Relaxed surfaces of Pd7BaClF15 (R3)

Miller indices refer to the conventional cell with roughly a = 7.9 Å, c = 18.5 Å. A slab's termination, or an adsorbate's site, needn't be the most stable one. Unless it was free, the lattice is the bulk crystal's, which may come from another functional.

A (11-23) slab (4 Ba, 4 Cl, 60 F and 28 Pd atoms, net moment 10.1 μB), relaxed in r2SCAN with the first 35 atoms held:
96
Lattice="7.7144 0 0 -3.2638 13.1129 0 0 0 28.9648" pbc="T T F"
F 2.688 11.415 12.583
F 4.241 0.597 12.803
F 3.072 3.777 13.138
Ba 4.581 8.123 13.13
F 0.024 10.281 13.051
Pd 6.144 1.636 13.15
Pd 2.333 1.75 13.214
Pd 0.684 8.181 13.169
F 1.245 6.011 13.292
Cl -1.861 12.662 13.27
F 0.348 2.72 13.567
F 6.268 4.967 13.695
F -0.967 7.896 14.445
F 4.665 10.254 14.52
F 5.07 2.604 14.692
Pd 4.312 4.571 14.748
Pd 0.502 4.585 14.834
F 3.537 6.552 14.821
F 2.13 8.945 14.756
Pd 2.754 11.107 14.805
F 6.594 0.219 14.924
Pd -1.113 11.033 14.878
F 0.812 11.832 15.182
F 2.128 1.463 15.302
F 2.445 4.207 15.893
F 0.734 6.501 16.113
Ba 4.338 0.914 16.44
F -0.219 3.072 16.361
F -0.435 9.681 16.448
Pd 0.441 0.972 16.479
Pd 2.637 7.54 16.46
Pd -1.174 7.654 16.524
Cl 5.611 5.453 16.581
F -2.261 11.915 16.602
F 4.556 8.624 16.877
F 5.673 6.011 7.63
F 1.026 11.857 7.678
F -0.247 4.048 8.196
F -1.316 10.323 8.237
F 3.128 10.181 8.288
Pd -0.851 12.197 8.313
Pd 2.881 12.16 8.34
Pd -0.205 5.982 8.394
F -0.151 7.927 8.415
F 2.785 1.04 8.474
F 5.929 1.041 8.46
F -2.875 12.545 8.784
Cl 1.873 6.056 9.338
F 4.054 3.831 9.366
Pd 4.606 5.86 9.42
Ba 0.479 2.096 9.486
F 4.513 8.126 9.709
Pd 4.328 1.824 9.901
Pd -1.124 8.991 9.913
Pd 2.726 9.123 9.926
F 0.914 9.901 10.148
F 1.454 12.878 10.327
F -1.082 12.019 10.71
F 2.544 2.144 11.109
F 0.337 4.16 11.154
F 7.155 0.723 11.447
F 5.618 2.937 11.4
Pd 6.197 5.118 11.438
Pd 4.574 11.824 11.433
Pd 2.22 5.011 11.55
F -2.378 9.879 11.456
F -0.834 7.426 11.623
F 4.191 5.9 11.707
F 2.348 8.226 11.697
Pd 0.727 11.681 11.711
F 2.902 10.846 17.054
F 6.616 0.551 17.786
F -0.021 12.302 17.8
F 4.224 3.208 17.874
F 2.773 6.021 17.994
Pd 4.749 10.663 18.03
F 1.683 1.72 18.075
Pd 2.182 3.952 18.08
Pd 0.878 10.438 18.121
F 1.63 8.467 18.176
Pd 6.013 3.959 18.273
F 0.121 4.697 18.499
F -1.004 7.881 18.671
F -1.268 10.576 19.109
Pd -1.527 12.893 19.167
F 4.115 9.393 19.377
F 4 0.974 19.512
F 6.329 2.547 19.72
Pd 5.083 7.674 19.816
Pd 5.863 0.58 19.861
F 2.164 4.247 20.114
Ba 1.146 6.556 20.061
Cl 2.034 11.476 20.109
F 0.047 0.211 20.357
F 6.084 6.14 20.453
F 3.498 7.319 20.892

A (11-23) slab (4 Ba, 4 Cl, 60 F and 28 Pd atoms, net moment 8.2 μB), relaxed in r2SCAN with the first 35 atoms held:
96
Lattice="7.7144 0 0 -3.2638 13.1129 0 0 0 28.9648" pbc="T T F"
F 2.688 11.415 12.583
F 4.241 0.597 12.803
F 3.072 3.777 13.138
Ba 4.581 8.123 13.13
F 0.024 10.281 13.051
Pd 6.144 1.636 13.15
Pd 2.333 1.75 13.214
Pd 0.684 8.181 13.169
F 1.245 6.011 13.292
Cl -1.861 12.662 13.27
F 0.348 2.72 13.567
F 6.268 4.967 13.695
F -0.967 7.896 14.445
F 4.665 10.254 14.52
F 5.07 2.604 14.692
Pd 4.312 4.571 14.748
Pd 0.502 4.585 14.834
F 3.537 6.552 14.821
F 2.13 8.945 14.756
Pd 2.754 11.107 14.805
F 6.594 0.219 14.924
Pd -1.113 11.033 14.878
F 0.812 11.832 15.182
F 2.128 1.463 15.302
F 2.445 4.207 15.893
F 0.734 6.501 16.113
Ba 4.338 0.914 16.44
F -0.219 3.072 16.361
F -0.435 9.681 16.448
Pd 0.441 0.972 16.479
Pd 2.637 7.54 16.46
Pd -1.174 7.654 16.524
Cl 5.611 5.453 16.581
F -2.261 11.915 16.602
F 4.556 8.624 16.877
F 5.594 6.132 7.649
F 0.967 12.022 7.634
F -0.359 4.198 8.326
F 3.05 10.346 8.319
F -1.341 10.467 8.266
Pd -0.899 12.35 8.306
Pd 2.817 12.334 8.303
F 2.723 1.203 8.429
F 5.875 1.224 8.384
Pd -0.287 6.135 8.44
F -0.216 8.081 8.389
F -2.939 12.683 8.752
Cl 1.78 6.265 9.404
Ba 0.413 2.178 9.503
Pd 4.585 5.999 9.466
F 3.727 4.038 9.691
F 4.464 8.309 9.693
Pd 4.252 1.972 9.882
Pd -1.157 9.113 9.929
Pd 2.697 9.308 9.973
F 1.416 13.079 10.247
F 0.868 10.091 10.277
F -1.167 12.152 10.665
F 2.484 2.089 11.123
F 0.352 4.203 11.179
F 7.13 0.749 11.448
F 5.625 2.981 11.384
Pd 4.55 11.855 11.441
Pd 2.26 5.019 11.51
Pd 6.215 5.165 11.451
F -2.346 9.934 11.519
F -0.853 7.465 11.606
F 4.203 5.955 11.7
F 2.36 8.35 11.709
Pd 0.712 11.801 11.69
F 2.903 10.846 17.057
F 6.608 0.551 17.779
F -0.02 12.309 17.805
F 4.223 3.21 17.876
F 2.775 6.023 17.995
Pd 4.747 10.669 18.032
F 1.685 1.73 18.071
Pd 2.184 3.953 18.077
Pd 0.876 10.443 18.122
F 1.625 8.468 18.174
Pd 6.015 3.956 18.271
F 0.125 4.695 18.493
F -1.009 7.883 18.671
F -1.271 10.581 19.105
Pd -1.523 12.909 19.174
F 4.11 9.399 19.378
F 3.988 0.979 19.527
F 6.321 2.558 19.727
Pd 5.074 7.673 19.809
Pd 5.855 0.585 19.867
F 2.164 4.247 20.107
Ba 1.139 6.561 20.053
Cl 2.027 11.481 20.112
F 0.043 0.22 20.356
F 6.066 6.13 20.433
F 3.488 7.317 20.884

A (10-11) slab (2 Ba, 2 Cl, 30 F and 14 Pd atoms, net moment 4 μB), relaxed in r2SCAN with the first 18 atoms held:
48
Lattice="7.623 0 0 3.5488 6.8497 0 0 0 27.7993" pbc="T T F"
F 5.209 5.871 12.184
Pd 5.332 1.343 12.31
Pd 1.522 1.254 12.351
Pd 3.391 4.577 12.351
Pd 7.133 4.702 12.378
F 9.065 3.439 12.556
F 3.435 1.472 13.223
F 6.406 2.89 13.487
Cl 9.762 6.274 13.477
F 4.17 4.405 14.313
F 6.955 5.605 14.45
F 0.988 1.023 14.592
Ba 3.222 2.407 15.574
Pd 7.101 2.455 15.575
F 8.72 3.804 15.551
Pd 5.077 5.835 15.58
F 5.438 1.164 15.744
Pd 8.854 5.902 15.676
F 8.406 6.171 8.028
F 8.117 2.526 8.148
F 3.246 3.691 8.407
F 5.552 5.729 8.741
Ba 7.292 0.212 8.904
Pd 3.501 0.232 9.09
F 5.026 1.568 9.274
Pd 5.241 3.676 9.293
Pd 9.074 3.766 9.328
F 2.118 1.191 10.175
F 7.249 3.936 10.257
F 10.086 5.067 10.46
F 7.247 1.157 11.299
F 4.615 3.2 11.277
F 7.835 6.486 11.421
F 5.712 3.913 16.344
F 3.178 6.04 16.707
F 2.553 0.263 16.886
F 7.935 1.986 17.605
F 8.144 5.512 17.776
F 3.431 3.309 18.042
Pd 7.343 0.071 18.673
Pd 3.465 0.032 18.842
Pd 8.98 3.592 18.804
F 5.367 1.375 18.892
Pd 5.243 3.462 18.895
F 5.124 5.503 18.877
F 7.023 3.666 19.71
F 9.981 5.303 19.66
Cl 2.049 1.467 20.027

A (02-21) slab (4 Ba, 4 Cl, 60 F and 28 Pd atoms, net moment 2.2 μB), relaxed in r2SCAN with the first 35 atoms held:
96
Lattice="7.9363 0 0 3.6388 12.5892 0 0 0 29.0596" pbc="T T F"
Cl 4.093 1.84 12.303
F 3.935 4.884 12.814
F 6.151 6.659 12.827
F 6.818 3.558 13.242
Ba 3.865 7.639 13.335
Pd 7.892 7.769 13.26
F 7.026 9.814 13.259
Pd 1.966 1.447 13.36
F 8.75 5.686 13.386
Pd 6.145 1.435 13.461
F 8.966 11.912 13.532
F 9.637 8.903 13.704
F 3.858 10.639 13.909
F 8.041 1.16 14.457
F 2.013 3.324 14.603
F 6.262 12.585 14.738
F 5.007 2.361 14.988
Pd 4.019 4.23 15.047
Pd 7.988 4.291 15.032
Pd 5.821 10.543 15.007
Pd 9.823 10.546 15.023
F 3.177 6.147 15.277
F 5.224 8.537 15.292
F 5.955 5.212 15.427
Cl 7.968 7.485 15.655
F 7.81 10.529 16.165
F 10.026 12.304 16.178
Pd 8.128 0.825 16.611
F 7.262 2.869 16.611
F 2.757 9.203 16.594
Ba 4.101 0.695 16.687
Pd 5.841 7.092 16.712
F 4.689 11.331 16.737
Pd 2.084 7.08 16.813
F 9.203 4.967 16.883
F 8.017 3.992 7.552
F 5.741 5.559 7.723
Pd 7.705 5.822 8.069
F 3.648 3.882 8.198
Pd 3.802 5.842 8.228
F 1.786 6.162 8.217
F 7.371 7.703 8.515
F 6.158 1.208 8.649
Cl 3.938 8.095 8.646
F 4.145 12.122 8.723
F 2.532 1.527 8.862
F 9.554 9.897 8.865
Pd 9.913 11.881 8.937
Pd 6.136 12.169 9.232
Ba 8.153 2.408 9.5
F 8.061 12.263 9.837
F 6.465 10.323 9.903
Pd 3.938 2.839 10.028
Pd 9.962 8.289 9.958
Pd 6.036 8.265 10.058
F 8.706 4.877 10.356
F 5.632 6.181 10.38
F 5.999 3.427 10.562
F 2.679 6.731 11.124
F 8.133 8.273 11.067
F 9.85 10.594 11.393
F 4.505 9.411 11.455
Pd 2.276 4.768 11.564
Pd 3.773 11.328 11.623
F 7.364 0.628 11.747
Pd 6.248 4.943 11.791
Pd 7.758 11.183 11.79
F 1.46 2.917 11.872
F 5.636 12.118 12.056
F 1.913 1.937 16.985
F 4.064 3.711 17.226
F 3.978 6.868 17.786
F 5.86 8.955 17.907
F 6.652 5.823 18.165
Pd 6.07 3.76 18.3
F 8.826 7.981 18.295
Pd 7.904 9.787 18.252
Pd 3.966 9.964 18.285
Pd 2 3.573 18.354
F 7.019 11.513 18.433
F 5.392 1.768 18.702
F 9.878 10.722 18.73
Cl 7.937 0.749 19.14
F 7.986 3.821 19.284
F 2.294 5.174 19.724
F 2.646 2.017 19.757
Pd 2.027 0.149 19.923
Pd 9.371 12.587 19.897
F 4.943 10.872 19.975
F 5.108 4.509 20.056
F 7.744 9.28 20.151
Pd 3.963 6.115 20.258
Ba 7.996 6.611 20.302
F 2.729 7.588 20.564
F 7.483 12.389 20.781
F 5.55 7.044 20.898
